Relaxed crystal structures

K2Ge(OH)6 (R-3), relaxed in r2SCAN:
{"group": "R-3", "cell": {"a": 6.39, "c": 12.339}, "sites": [["K", "6c", 0, 0, 0.2888], ["Ge", "3a", 0, 0, 0], ["O", "18f", 0.057, 0.4726, 0.7546], ["H", "18f", 0.0226, 0.5786, 0.7983]]}

K3GeF7 (P4/mbm), relaxed in r2SCAN:
{"group": "P4/mbm", "cell": {"a": 7.755, "c": 5.611}, "sites": [["K", "2a", 0, 0, 0], ["K", "4h", 0.1904, 0.6904, 0.5], ["Ge", "2d", 0, 0.5, 0], ["F", "2b", 0, 0, 0.5], ["F", "4g", 0.1638, 0.6638, 0], ["F", "8k", 0.386, 0.886, 0.2308]]}

KGeF5 (P212121), relaxed in r2SCAN:
{"group": "P2_12_12_1", "cell": {"a": 14.062, "b": 5.651, "c": 4.989}, "sites": [["K", "4a", 0.0947, 0.5865, 0.5261], ["Ge", "4a", 0.1607, 0.0949, 0.9505], ["F", "4a", 0.2467, 0.0891, 0.2482], ["F", "4a", 0.0788, 0.2624, 0.1387], ["F", "4a", 0.0857, 0.0893, 0.6654], ["F", "4a", 0.2233, 0.3459, 0.8433], ["F", "4a", 0.1164, 0.8202, 1.0569]]}

Cs2KGeF7 (P4/mbm), relaxed in r2SCAN:
{"group": "P4/mbm", "cell": {"a": 8.162, "c": 6.273}, "sites": [["K", "2a", 0, 0, 0], ["Cs", "4h", 0.1905, 0.6905, 0.5], ["Ge", "2d", 0, 0.5, 0], ["F", "2b", 0, 0, 0.5], ["F", "4g", 0.1564, 0.6564, 0], ["F", "8k", 0.39, 0.89, 0.2042]]}

KCdGeF7 (C2), relaxed in r2SCAN:
{"group": "C2", "cell": {"a": 19.539, "b": 5.401, "c": 5.369, "beta": 102.59}, "sites": [["K", "4c", 0.1818, 0.927, 0.6821], ["Cd", "2a", 0, -0.0228, 0], ["Cd", "2b", 0, 0.5232, 0.5], ["Ge", "4c", 0.131, 0.3956, 0.1883], ["F", "4c", 0.065, 0.3337, 0.8945], ["F", "4c", 0.0688, 0.2241, 0.3496], ["F", "4c", 0.0811, 0.6679, 0.246], ["F", "4c", 0.0537, 0.8257, 0.7311], ["F", "4c", 0.1852, 0.5642, 0.0288], ["F", "4c", 0.188, 0.4402, 0.492], ["F", "4c", 0.1708, 0.1075, 0.1504]]}

KSrGeF7 (C2), relaxed in r2SCAN:
{"group": "C2", "cell": {"a": 19.777, "b": 5.651, "c": 5.717, "beta": 104.06}, "sites": [["K", "4c", 0.184, 0.927, 0.6987], ["Sr", "2a", 0, -0.0212, 0], ["Sr", "2b", 0, 0.5167, 0.5], ["Ge", "4c", 0.1342, 0.4093, 0.1835], ["F", "4c", 0.0674, 0.347, 0.9049], ["F", "4c", 0.0775, 0.2304, 0.3346], ["F", "4c", 0.08, 0.6599, 0.2332], ["F", "4c", 0.0576, 0.8362, 0.718], ["F", "4c", 0.1837, 0.5851, 0.0331], ["F", "4c", 0.191, 0.4625, 0.4709], ["F", "4c", 0.1777, 0.1448, 0.1404]]}

K3GeClF6 (P4/mbm), relaxed in r2SCAN:
{"group": "P4/mbm", "cell": {"a": 8.087, "c": 5.876}, "sites": [["K", "2a", 0, 0, 0], ["K", "4h", 0.1739, 0.6739, 0.5], ["Ge", "2d", 0, 0.5, 0], ["Cl", "2b", 0, 0, 0.5], ["F", "4g", 0.1576, 0.6576, 0], ["F", "8k", 0.3899, 0.8899, 0.2219]]}

K2CdGe2F12 (R3m), relaxed in r2SCAN:
{"group": "R3m", "cell": {"a": 5.533, "c": 29.238}, "sites": [["K", "3a", 0, 0, 0], ["K", "3a", 0, 0, 0.2682], ["Cd", "3a", 0, 0, 0.1304], ["Ge", "3a", 0, 0, 0.7111], ["Ge", "3a", 0, 0, 0.8816], ["F", "9b", 0.1553, 0.8447, 0.7474], ["F", "9b", 0.1551, 0.8449, 0.8455], ["F", "9b", 0.1793, 0.8207, 0.3437], ["F", "9b", 0.182, 0.818, 0.5837]]}

K2CdGe2F12 (P-4), relaxed in r2SCAN:
{"group": "P-4", "cell": {"a": 5.375, "c": 9.154}, "sites": [["Cd", "1a", 0, 0, 0], ["Ge", "2g", 0, 0.5, 0.2192], ["K", "2g", 0, 0.5, 0.6245], ["F", "4h", 0.1909, 0.3545, 0.0809], ["F", "4h", 0.8222, 0.2124, 0.2106], ["F", "4h", 0.1985, 0.3815, 0.3603]]}

K2CdGe2F12 (I-4), relaxed in r2SCAN:
{"group": "I-4", "cell": {"a": 5.531, "c": 18.37}, "sites": [["Cd", "2a", 0, 0, 0], ["Ge", "4f", 0, 0.5, 0.1037], ["K", "4e", 0, 0, 0.2263], ["F", "8g", 0.1809, 0.3566, 0.035], ["F", "8g", 0.8319, 0.2167, 0.1052], ["F", "8g", 0.1976, 0.3852, 0.174]]}
